Relaxed surfaces of PdGeO4Rb2 (P-1)

Miller indices refer to the conventional cell with roughly a = 5.5 Å, b = 5.3 Å, c = 9.2 Å, alpha = 91.1°, beta = 92.0°, gamma = 90.0°. A slab's termination, or an adsorbate's site, needn't be the most stable one. Unless it was free, the lattice is the bulk crystal's, which may come from another functional.

A (001) slab (4 Ge, 16 O, 4 Pd and 8 Rb atoms), relaxed in r2SCAN with the first 18 atoms held:
32
Lattice="5.4292 0 0 -0.0101 5.4485 0 0 0 34.2099" pbc="T T F"
O 3.91 4.841 12.356
O 1.258 0.537 12.557
Pd 2.715 0 13.865
Rb -0.005 2.724 13.865
O 4.162 4.911 15.174
O 1.509 0.607 15.374
Ge 0.026 0.102 16.188
Rb 2.658 2.889 16.193
O 4.854 1.562 16.973
O 0.538 4.242 17.237
Rb 2.737 0.037 18.509
Pd 0.018 2.762 18.509
O 4.927 1.281 19.78
O 0.611 3.961 20.045
Rb 2.807 2.635 20.825
Ge 0.009 5.421 20.83
O 3.956 4.916 21.644
O 1.303 0.612 21.844
O 1.02 3.847 8.173
Rb 3.64 4.949 8.2
Pd 0.407 2.609 9.392
O 5.089 0.847 10.204
O 0.482 3.561 11.128
Rb 2.983 2.365 11.33
Ge 0.015 5.236 11.555
Rb 0.073 2.865 22.946
Pd 2.637 5.235 23.168
O 3.958 4.497 24.566
O 1.358 5.02 24.794
Ge 5.201 0.122 25.072
O 4.988 1.701 25.621
Rb 2.376 2.561 25.857
